Relaxed structures from a DFT study of interstitial C near the interface of SiO2 on 4H-SiC(1-100)

They can include metastable forms and reference structures, such as a clean host or a free molecule. Learned potentials proposed many of the starting structures, and made any amorphous part.

A periodic cell (C81H4O69Si112, charge -2), relaxed in r2SCAN:
266
Lattice="12.3112 0 0 0 10.0772 0 -0.1149 0.7693 25.09" pbc="T T T"
C 4.613 7.167 0.136
Si 4.526 5.247 0.155
Si 7.627 5.158 0.173
C 7.779 7.064 0.168
H 3.043 10.009 0.17
Si 10.761 5.133 0.334
Si 1.485 5.267 0.32
C 10.752 7.028 0.341
C 1.503 7.159 0.252
Si 6.175 7.754 1.03
Si 6.101 2.682 1.138
Si 3.034 2.762 1.138
C 9.161 4.533 1.121
C 6.078 4.565 1.052
Si 3.067 7.744 1.121
Si 12.3 2.635 1.156
Si 9.191 2.69 1.223
C 12.302 4.522 1.184
C 3.042 4.655 1.19
Si 9.224 7.747 1.173
Si 12.288 7.742 1.174
C 3.051 9.615 1.196
C 6.172 9.64 1.155
C 9.199 9.645 1.169
C 12.239 9.622 1.186
Si 1.502 0.179 2.036
Si 4.6 0.189 2.019
C 1.53 2.073 2.041
C 4.561 2.088 2.016
Si 7.672 0.177 2.082
Si 10.728 0.173 2.088
C 7.639 2.076 2.07
C 10.747 2.069 2.074
C 6.158 7.107 2.842
Si 3.053 5.24 2.947
Si 6.116 5.208 2.867
Si 9.187 5.205 2.905
Si 12.288 5.19 2.949
C 3.065 7.127 2.917
C 9.216 7.101 2.935
C 12.29 7.091 2.941
Si 1.515 2.698 3.823
Si 4.577 2.701 3.804
Si 7.655 2.699 3.831
Si 10.745 2.695 3.836
C 1.517 4.588 3.845
C 4.593 4.592 3.81
C 7.651 4.587 3.799
C 10.731 4.583 3.82
Si 1.52 7.736 3.819
Si 4.614 7.742 3.777
Si 7.672 7.726 3.8
Si 10.753 7.723 3.83
C 1.505 9.624 3.819
C 4.601 9.63 3.804
C 7.674 9.615 3.842
C 10.741 9.612 3.85
Si 3.053 0.176 4.697
Si 6.13 0.179 4.707
Si 9.208 0.175 4.732
Si 12.285 0.176 4.721
C 3.047 2.072 4.706
C 6.116 2.072 4.698
C 9.202 2.072 4.721
C 12.282 2.074 4.716
Si 1.511 5.216 5.619
Si 4.594 5.221 5.587
Si 7.664 5.217 5.584
Si 10.74 5.219 5.6
C 1.518 7.113 5.607
C 4.607 7.117 5.57
C 7.675 7.111 5.585
C 10.751 7.11 5.607
Si 3.043 2.701 6.476
Si 6.127 2.7 6.465
Si 9.208 2.702 6.495
Si 12.278 2.703 6.489
C 3.058 4.591 6.5
C 6.126 4.587 6.47
C 9.207 4.59 6.488
C 12.272 4.591 6.503
Si -0.027 7.738 6.502
Si 3.066 7.737 6.481
Si 6.14 7.74 6.473
Si 9.212 7.739 6.491
C -0.026 9.626 6.498
C 3.052 9.626 6.479
C 6.135 9.627 6.481
C 9.216 9.627 6.505
C 4.588 2.074 7.337
C 1.498 2.076 7.367
C 7.663 2.076 7.363
C 10.75 2.085 7.404
Si 1.511 10.257 7.377
Si 4.592 10.254 7.358
Si 7.673 10.259 7.375
Si 10.754 10.261 7.398
Si 6.126 5.223 8.24
C 6.151 7.115 8.247
Si 3.061 5.221 8.286
Si 9.213 5.227 8.269
Si 12.264 5.225 8.287
C -0.034 7.117 8.291
C 3.068 7.115 8.27
C 9.215 7.119 8.272
Si 1.49 2.697 9.138
Si 4.594 2.703 9.093
Si 7.664 2.707 9.132
C 7.659 4.595 9.11
Si 4.627 7.731 9.146
C 4.6 9.616 9.129
C 7.683 9.633 9.15
Si 10.753 2.713 9.195
C 1.494 4.588 9.158
C 4.613 4.592 9.177
C 10.731 4.604 9.221
Si 1.52 7.742 9.154
Si 7.68 7.748 9.16
Si 10.734 7.749 9.191
C 1.508 9.628 9.158
C 10.762 9.638 9.179
C 3.053 2.047 9.929
C 6.11 2.072 9.973
C 9.197 2.08 10.028
Si 3.063 10.226 10.022
Si 6.132 10.264 10.004
C -0.012 2.1 10.118
Si -0.015 10.273 10.088
Si 9.219 10.272 10.052
Si 1.487 5.236 10.929
Si 7.648 5.238 10.861
C 1.526 7.128 10.932
C 4.669 7.114 10.935
C 7.684 7.136 10.948
Si 4.653 5.218 10.994
Si 10.723 5.259 11.032
C 10.713 7.152 11.006
Si 3.041 2.698 11.63
Si 6.068 2.682 11.729
Si 9.212 2.691 11.8
C 3.037 4.587 11.755
C 9.123 4.566 11.787
Si 3.115 7.698 11.783
Si -0.023 7.769 11.812
Si 6.178 7.802 11.849
C 3.077 9.569 11.81
C 6.141 9.676 11.769
C 9.224 9.695 11.838
Si -0.01 2.759 11.94
C 6.211 4.555 11.882
C -0.04 4.655 11.944
Si 9.173 7.82 11.903
C -0.01 9.63 11.877
C 4.519 2.089 12.61
C 7.609 2.118 12.633
C 1.616 2.045 12.669
C 10.736 2.094 12.713
Si 1.567 10.214 12.715
Si 4.597 10.276 12.667
Si 7.653 10.33 12.677
Si 10.768 10.3 12.779
O 8.706 4.945 13.162
O 3.287 6.924 13.235
O -0.048 7.115 13.313
Si 2.995 5.333 13.463
O 6.379 7.499 13.476
O 8.956 7.578 13.535
Si 7.166 4.45 13.564
Si 0.083 5.52 13.641
H 10.67 2.466 13.746
O 7.319 2.829 13.891
O 2.131 2.518 13.969
H 4.634 9.818 14.071
Si 3.775 2.774 14.153
O 1.569 5.241 14.204
O 1.702 9.695 14.244
O 7.602 9.738 14.19
O 4.015 4.403 14.329
O 10.849 9.851 14.336
Si 7.637 8.109 14.386
O 11.384 5.146 14.83
O 6.692 5.093 14.93
O 4.218 2.089 15.517
O 2.717 7.688 15.743
Si 1.69 8.953 15.69
O 0.154 8.47 15.937
Si 11.139 9.431 15.884
O 7.565 7.864 15.971
O 11.114 3.046 16.315
Si 11.323 4.655 16.384
O 5.006 6.356 16.414
Si 6.127 5.176 16.455
O 9.792 8.896 16.52
O 11.606 0.591 16.782
Si 3.928 7.471 16.822
O 2.226 10.029 16.792
Si 4.221 2.821 16.97
O 5.526 3.764 17.01
O 2.989 3.858 17.15
O 10.069 5.307 17.114
O 4.566 8.97 17.077
O 0.449 4.894 17.159
Si 8.399 8.489 17.306
Si 11.731 2.029 17.417
O 7.377 5.459 17.376
O 0.982 2.38 17.662
Si 3.548 10.083 17.752
O 4.14 1.514 17.943
Si 1.536 3.887 17.858
O 7.575 9.828 17.89
Si 8.803 5.565 18.152
O 3.205 7.032 18.208
C 8.863 7.31 18.641
O 11.017 2.239 18.829
O 8.826 4.25 19.144
O 3.187 9.489 19.222
O 1.773 4.215 19.417
O 9.955 7.661 19.432
Si 7.837 10.309 19.459
Si 3.363 7.898 19.576
O 9.4 10.058 19.61
O 7.614 1.863 19.802
O 4.88 7.648 20.062
Si 8.486 3.19 20.324
Si 11.191 1.961 20.432
O 11.991 8.163 20.35
Si 10.52 9.038 20.35
O 6.894 9.362 20.457
O 2.244 7.4 20.598
O 11.464 10.49 20.723
Si 1.117 4.178 20.901
O 9.819 2.603 21.041
O 0.101 2.922 21.006
Si 6.119 8.038 21.022
O 0.399 5.62 21.117
Si 0.702 7.229 21.106
O 6.981 6.687 21.288
O 7.791 4.152 21.484
O 9.709 8.842 21.797
O 2.361 3.979 21.986
Si 7.818 5.62 22.181
O 9.268 6.338 22.446
O 5.424 8.302 22.468
O 0.699 7.721 22.65
Si 9.406 7.876 22.999
O 2.924 8.993 23.139
Si 2.713 4.429 23.493
Si 1.397 8.744 23.641
Si 4.469 8.907 23.585
O 4.062 5.361 23.749
O 7.267 5.442 23.722
O 0.736 10.25 23.666
O 4.983 10.467 23.727
O 7.645 0.895 23.856
O 10.489 0.862 23.874
O 1.442 5.346 23.936
O 8.021 8.243 23.869
H 10.733 5.455 24.029
O 10.661 8.14 24.021
Si 11.977 1.01 24.545
Si 6.173 1.102 24.549
Si 9.072 1.197 24.585
O 2.864 3.204 24.595
O -0.086 2.63 24.771
O 5.953 2.71 24.752
O 9.082 2.819 24.814

A periodic cell (C81H4O69Si112, charge -1, net moment 1 μB), relaxed in r2SCAN:
266
Lattice="12.3112 0 0 0 10.0772 0 -0.1149 0.7693 25.09" pbc="T T T"
C 4.61 7.171 0.139
Si 7.625 5.16 0.173
Si 4.526 5.252 0.155
C 7.773 7.066 0.178
C 1.498 7.163 0.24
H 3.042 10.013 0.169
Si 10.76 5.136 0.334
Si 1.484 5.272 0.313
C 10.749 7.031 0.348
Si 6.17 7.757 1.034
Si 6.101 2.683 1.134
Si 3.033 2.766 1.132
C 9.16 4.535 1.12
C 6.078 4.566 1.051
Si 3.063 7.746 1.117
Si 12.301 2.638 1.153
Si 9.191 2.691 1.219
C 12.304 4.526 1.181
C 3.041 4.659 1.188
Si 9.221 7.749 1.177
Si 12.287 7.746 1.171
C 3.05 9.617 1.194
C 6.172 9.642 1.154
C 9.198 9.646 1.169
C 12.24 9.626 1.184
Si 1.502 0.182 2.033
Si 4.6 0.191 2.017
C 1.531 2.075 2.037
C 4.56 2.09 2.011
Si 7.671 0.179 2.079
Si 10.729 0.175 2.084
C 7.639 2.077 2.065
C 10.748 2.071 2.07
C 6.155 7.108 2.845
Si 3.052 5.24 2.945
Si 6.114 5.208 2.868
Si 9.187 5.205 2.905
Si 12.287 5.191 2.946
C 3.061 7.129 2.915
C 9.214 7.102 2.938
C 12.29 7.093 2.94
Si 1.517 2.698 3.816
Si 4.578 2.701 3.799
Si 7.657 2.698 3.825
Si 10.746 2.696 3.831
C 1.517 4.588 3.844
C 4.591 4.592 3.808
C 7.65 4.587 3.798
C 10.731 4.584 3.817
Si 1.519 7.738 3.818
Si 4.61 7.743 3.776
Si 7.67 7.727 3.802
Si 10.752 7.724 3.829
C 1.505 9.626 3.819
C 4.601 9.632 3.803
C 7.674 9.616 3.842
C 10.741 9.614 3.849
Si 3.053 0.176 4.695
Si 6.13 0.179 4.705
Si 9.208 0.174 4.729
Si 12.285 0.177 4.718
C 3.049 2.073 4.703
C 6.119 2.074 4.694
C 9.204 2.073 4.718
C 12.285 2.075 4.713
Si 1.51 5.22 5.616
Si 4.594 5.221 5.583
Si 7.663 5.22 5.582
Si 10.739 5.219 5.595
C 1.516 7.115 5.607
C 4.604 7.118 5.571
C 7.672 7.112 5.586
C 10.749 7.11 5.608
Si 3.047 2.7 6.474
Si 6.128 2.699 6.462
Si 9.212 2.7 6.493
Si 12.28 2.702 6.486
C 3.057 4.591 6.498
C 6.125 4.587 6.468
C 9.207 4.59 6.486
C 12.272 4.592 6.5
Si -0.028 7.737 6.502
Si 3.064 7.736 6.481
Si 6.138 7.739 6.473
Si 9.211 7.738 6.49
C -0.027 9.625 6.497
C 3.051 9.626 6.478
C 6.135 9.627 6.481
C 9.216 9.627 6.503
C 4.592 2.074 7.334
C 1.501 2.076 7.363
C 7.667 2.076 7.359
C 10.753 2.084 7.4
Si 1.511 10.258 7.375
Si 4.592 10.255 7.357
Si 7.674 10.259 7.374
Si 10.754 10.261 7.396
Si 6.126 5.221 8.239
C 6.148 7.114 8.247
Si 3.059 5.219 8.286
Si 9.21 5.225 8.268
Si 12.265 5.223 8.286
C -0.035 7.116 8.291
C 3.067 7.114 8.271
C 9.213 7.119 8.271
Si 1.492 2.696 9.135
Si 4.597 2.701 9.09
Si 7.666 2.705 9.13
C 7.658 4.594 9.108
Si 4.627 7.729 9.149
C 4.599 9.614 9.127
C 7.682 9.631 9.148
Si 10.755 2.711 9.191
C 1.494 4.586 9.155
C 4.613 4.591 9.175
C 10.731 4.604 9.216
Si 1.519 7.74 9.156
Si 7.678 7.745 9.16
Si 10.733 7.746 9.191
C 1.508 9.627 9.156
C 10.76 9.636 9.177
C 3.056 2.046 9.926
C 6.113 2.07 9.971
C 9.2 2.078 10.026
Si 3.063 10.225 10.019
Si 6.131 10.261 10.004
C -0.01 2.098 10.114
Si -0.016 10.27 10.086
Si 9.219 10.271 10.05
Si 1.488 5.234 10.927
Si 7.648 5.235 10.86
C 1.525 7.126 10.933
C 4.67 7.112 10.937
C 7.684 7.133 10.948
Si 4.653 5.218 10.994
Si 10.723 5.258 11.029
C 10.713 7.151 11.003
Si 3.042 2.696 11.629
Si 6.071 2.679 11.729
Si 9.213 2.688 11.799
C 3.038 4.586 11.753
C 9.125 4.563 11.783
Si 3.115 7.697 11.782
Si -0.024 7.766 11.812
C 3.076 9.568 11.806
C 6.141 9.673 11.77
C 9.223 9.693 11.838
Si -0.008 2.757 11.938
C 6.211 4.552 11.879
C -0.04 4.652 11.938
Si 6.179 7.8 11.851
Si 9.175 7.817 11.898
C -0.012 9.628 11.876
C 4.521 2.088 12.608
C 7.611 2.116 12.635
C 1.617 2.045 12.666
C 10.738 2.091 12.713
Si 1.568 10.215 12.71
Si 4.596 10.274 12.666
Si 7.653 10.328 12.68
Si 10.768 10.297 12.778
O 8.708 4.943 13.157
O 3.288 6.924 13.234
O -0.053 7.111 13.312
Si 2.997 5.333 13.463
O 6.386 7.495 13.478
O 8.965 7.572 13.53
Si 7.169 4.447 13.559
Si 0.084 5.514 13.634
H 10.671 2.465 13.745
O 7.322 2.828 13.892
O 2.132 2.518 13.965
H 4.628 9.813 14.069
Si 3.776 2.774 14.151
O 1.569 5.24 14.2
O 1.708 9.697 14.238
O 7.606 9.73 14.193
O 4.018 4.403 14.328
O 10.845 9.841 14.336
Si 7.649 8.101 14.379
O 11.383 5.126 14.818
O 6.702 5.096 14.928
O 4.215 2.09 15.517
O 2.741 7.695 15.738
Si 1.712 8.957 15.683
O 0.178 8.469 15.935
Si 11.167 9.428 15.876
O 7.608 7.854 15.971
O 11.092 3.048 16.348
Si 11.328 4.651 16.374
Si 6.127 5.171 16.445
O 5.027 6.368 16.417
O 9.842 8.86 16.544
O 11.614 0.595 16.77
Si 3.946 7.481 16.822
O 2.241 10.037 16.783
Si 4.22 2.826 16.967
O 5.528 3.765 17.004
O 2.993 3.869 17.149
O 10.069 5.329 17.089
O 4.583 8.979 17.081
O 0.446 4.899 17.152
Si 8.43 8.499 17.291
Si 11.738 2.024 17.427
O 7.382 5.444 17.375
O 0.987 2.388 17.653
Si 3.558 10.093 17.747
O 4.148 1.524 17.945
Si 1.538 3.896 17.853
O 7.59 9.801 17.898
Si 8.809 5.5 18.133
O 3.22 7.039 18.205
C 8.894 7.27 18.64
O 11.042 2.204 18.853
O 8.843 4.209 19.133
O 3.188 9.501 19.216
O 1.762 4.228 19.412
Si 7.86 10.292 19.464
O 9.758 7.587 19.618
Si 3.353 7.912 19.57
O 9.435 10.028 19.565
O 7.642 1.836 19.819
O 4.862 7.662 20.087
Si 8.503 3.173 20.341
O 11.92 8.131 20.297
Si 10.504 9.057 20.408
O 6.928 9.325 20.445
Si 11.214 1.957 20.459
O 2.202 7.426 20.562
O 11.459 10.484 20.78
Si 1.12 4.191 20.901
O 0.117 2.924 21.021
Si 6.114 8.032 21.036
O 9.835 2.596 21.058
O 0.385 5.628 21.11
Si 0.669 7.24 21.082
O 6.982 6.676 21.265
O 7.81 4.157 21.476
O 9.684 8.888 21.837
O 2.369 4.003 21.977
Si 7.823 5.624 22.18
O 9.264 6.359 22.447
O 5.447 8.302 22.488
O 0.663 7.769 22.611
Si 9.394 7.889 23.02
O 2.926 8.973 23.123
Si 2.717 4.441 23.488
Si 1.392 8.751 23.626
Si 4.468 8.907 23.589
O 4.068 5.368 23.748
O 7.269 5.447 23.718
O 0.748 10.264 23.667
O 4.977 10.468 23.727
O 7.644 0.897 23.853
O 10.492 0.866 23.875
O 1.446 5.363 23.925
O 8.011 8.249 23.882
H 10.731 5.46 24.028
O 10.656 8.146 24.029
Si 11.982 1.017 24.543
Si 6.171 1.103 24.545
Si 9.072 1.199 24.582
O 2.862 3.215 24.589
O 5.952 2.712 24.748
O -0.085 2.636 24.767
O 9.081 2.821 24.81

A periodic cell (C81H4O69Si112, charge +2), relaxed in r2SCAN:
266
Lattice="12.3112 0 0 0 10.0772 0 -0.1149 0.7693 25.09" pbc="T T T"
C 4.584 7.157 0.126
Si 4.528 5.24 0.161
Si 7.613 5.152 0.171
C 1.455 7.14 0.212
C 7.775 7.054 0.171
H 3.027 10.006 0.154
Si 1.479 5.24 0.281
Si 10.745 5.099 0.363
C 10.746 6.988 0.409
C 6.072 4.557 1.038
Si 6.15 7.75 1.023
Si 3.013 2.748 1.123
Si 6.075 2.673 1.127
C 9.14 4.505 1.105
Si 3.042 7.728 1.119
C 6.134 9.631 1.14
C 9.182 9.617 1.14
Si 12.262 2.615 1.152
Si 9.169 2.664 1.212
C 12.303 4.492 1.151
C 3.026 4.643 1.161
Si 9.205 7.717 1.196
Si 12.27 7.704 1.212
C 3.019 9.598 1.174
C 12.188 9.591 1.155
Si 1.487 0.166 2.029
Si 4.567 0.178 2.023
C 1.5 2.05 2
C 4.535 2.077 1.995
C 7.618 2.058 2.04
Si 7.633 0.166 2.077
Si 10.695 0.165 2.092
C 10.722 2.053 2.06
C 6.145 7.097 2.823
Si 3.039 5.223 2.937
Si 6.105 5.197 2.869
Si 9.171 5.184 2.911
Si 12.284 5.168 2.946
C 3.043 7.112 2.899
C 9.201 7.083 2.937
C 12.288 7.072 2.952
Si 1.498 2.682 3.81
Si 4.561 2.691 3.796
Si 7.641 2.685 3.82
Si 10.729 2.683 3.835
C 1.508 4.569 3.828
C 4.579 4.581 3.79
C 7.637 4.572 3.788
C 10.722 4.568 3.8
Si 1.513 7.722 3.831
Si 4.597 7.73 3.772
Si 7.655 7.713 3.805
Si 10.739 7.706 3.841
C 1.483 9.611 3.8
C 4.581 9.618 3.792
C 7.659 9.602 3.824
C 10.722 9.597 3.834
Si 3.036 0.165 4.693
Si 6.112 0.168 4.702
Si 9.191 0.163 4.729
Si 12.268 0.165 4.717
C 3.031 2.061 4.684
C 6.103 2.062 4.677
C 9.188 2.06 4.704
C 12.27 2.061 4.698
Si 1.503 5.208 5.614
Si 4.584 5.211 5.579
Si 7.654 5.21 5.583
Si 10.732 5.209 5.595
C 1.51 7.103 5.605
C 4.595 7.108 5.558
C 7.662 7.102 5.578
C 10.739 7.099 5.605
Si 3.034 2.692 6.468
Si 6.118 2.691 6.457
Si 9.201 2.692 6.49
Si 12.27 2.693 6.483
C 3.049 4.582 6.486
C 6.115 4.579 6.456
C 9.2 4.582 6.473
C 12.265 4.583 6.488
Si 3.058 7.728 6.484
Si 6.129 7.732 6.473
Si 9.199 7.73 6.494
Si 12.275 7.728 6.505
C 3.038 9.617 6.467
C 6.124 9.619 6.469
C 9.204 9.618 6.493
C 12.273 9.616 6.486
C 4.581 2.067 7.319
C 7.657 2.069 7.346
C 1.49 2.069 7.352
C 10.744 2.077 7.388
Si 4.582 10.249 7.352
Si 1.501 10.251 7.372
Si 7.663 10.252 7.369
Si 10.744 10.255 7.393
Si 6.12 5.218 8.232
C 6.144 7.11 8.245
Si 3.054 5.216 8.282
Si 9.207 5.221 8.264
Si 12.261 5.218 8.281
C 3.065 7.11 8.27
C 9.206 7.114 8.273
C 12.27 7.111 8.288
Si 1.486 2.693 9.129
Si 4.59 2.7 9.079
Si 7.662 2.704 9.12
C 1.489 4.583 9.147
C 7.654 4.592 9.093
C 1.501 9.623 9.149
C 4.593 9.611 9.12
C 7.674 9.628 9.14
Si 10.752 2.709 9.185
C 4.607 4.59 9.164
C 10.73 4.601 9.206
Si 1.514 7.737 9.155
Si 4.626 7.728 9.153
Si 7.671 7.744 9.169
Si 10.727 7.743 9.194
C 10.755 9.632 9.17
C 3.05 2.044 9.913
C 6.108 2.068 9.953
C 9.196 2.076 10.014
Si 3.057 10.224 10.011
Si 6.125 10.261 9.995
Si 9.212 10.268 10.039
C -0.014 2.095 10.11
Si -0.021 10.268 10.079
Si 7.652 5.238 10.843
Si 1.489 5.235 10.919
C 1.522 7.125 10.933
C 4.676 7.12 10.948
Si 4.654 5.226 10.982
Si 10.726 5.261 11.018
C 7.681 7.135 10.969
C 10.71 7.153 11.013
Si 3.043 2.704 11.612
Si 6.072 2.687 11.704
C 3.041 4.59 11.743
Si 9.218 2.693 11.783
C 9.133 4.567 11.763
Si 3.113 7.698 11.782
Si -0.023 7.763 11.817
C 3.073 9.57 11.802
C 6.14 9.684 11.767
C 9.215 9.695 11.826
Si -0.008 2.757 11.935
C 6.212 4.558 11.853
C -0.04 4.651 11.934
Si 6.184 7.814 11.885
Si 9.171 7.82 11.919
C -0.013 9.628 11.875
C 4.526 2.095 12.583
C 7.613 2.14 12.609
C 1.624 2.058 12.658
C 10.737 2.085 12.714
Si 1.568 10.236 12.687
Si 4.594 10.284 12.653
Si 7.652 10.362 12.653
Si 10.757 10.289 12.754
O 8.714 4.975 13.13
O 3.286 6.927 13.239
O -0.051 7.106 13.326
Si 3.004 5.332 13.45
Si 7.176 4.46 13.506
O 6.405 7.584 13.545
Si 0.101 5.506 13.619
O 8.965 7.62 13.575
H 10.657 2.469 13.741
O 7.333 2.85 13.872
O 2.152 2.514 13.965
Si 3.798 2.776 14.121
H 4.621 9.835 14.062
O 1.581 5.237 14.205
O 1.698 9.773 14.241
O 7.625 9.833 14.195
O 4.032 4.406 14.319
O 10.789 9.746 14.302
Si 7.679 8.219 14.416
O 11.42 5.082 14.829
O 6.681 5.136 14.854
O 4.291 2.095 15.485
O 2.79 7.797 15.713
Si 1.759 9.055 15.673
Si 11.237 9.52 15.827
O 0.24 8.571 16.012
O 7.726 8.133 16.066
O 11.693 0.859 16.438
Si 11.356 4.829 16.419
Si 6.132 5.218 16.358
O 5.075 6.451 16.379
O 10.93 3.293 16.702
Si 3.998 7.561 16.763
O 10.05 8.963 16.752
O 2.285 10.117 16.809
Si 4.264 2.867 16.903
O 5.539 3.847 16.998
O 2.989 3.869 16.996
O 10.184 5.73 17.067
O 4.646 9.049 17.09
O 0.501 5.056 17.172
O 7.437 5.504 17.225
Si 11.724 2.092 17.422
Si 8.613 8.616 17.389
Si 3.62 10.172 17.736
O 0.92 2.55 17.774
Si 1.605 4.015 17.784
O 4.194 1.603 17.944
Si 8.822 5.768 17.953
O 3.261 7.104 18.16
O 8.741 7.341 18.411
O 8.195 9.878 18.4
O 11.07 1.752 18.87
O 11.656 8.564 19.046
O 8.915 4.621 19.094
O 3.27 9.545 19.221
O 2.022 4.403 19.315
Si 3.546 7.963 19.49
O 7.687 2.169 19.658
C 12.212 7.992 19.822
Si 7.831 10.59 19.842
O 5.039 7.659 19.969
Si 8.532 3.499 20.201
Si 11.288 2.233 20.392
O 6.71 9.589 20.517
O 2.482 7.442 20.615
O 0.312 3.046 20.745
O 9.977 3.058 20.839
Si 1.403 4.212 20.781
O 0.58 5.611 21.096
Si 6.122 8.157 21.055
O 8.889 10.7 21.09
Si 1.056 7.109 21.182
O 11.457 0.859 21.275
O 7.147 6.921 21.284
O 7.759 4.316 21.383
O 2.528 4 21.937
O 10.061 8.692 21.883
Si 10.159 10.285 21.931
Si 7.831 5.731 22.166
O 9.357 6.3 22.401
O 0.605 7.926 22.445
O 5.338 8.278 22.457
Si 9.525 7.752 23.089
O 2.863 8.963 23.117
Si 2.781 4.436 23.485
O 10.288 0.762 23.595
Si 4.411 8.895 23.601
O 0.645 10.246 23.598
O 4.121 5.35 23.742
O 7.282 5.508 23.682
Si 1.353 8.757 23.65
O 4.898 10.46 23.71
O 7.545 0.859 23.832
O 1.5 5.402 23.841
O 8.13 8.209 23.861
H 10.712 5.475 24.039
O 10.764 8.097 24.089
Si 11.971 0.989 24.56
Si 6.074 1.099 24.55
Si 8.929 1.16 24.603
O 2.825 3.201 24.564
O 12.085 2.595 24.718
O 5.913 2.711 24.727
O 9.104 2.757 24.788
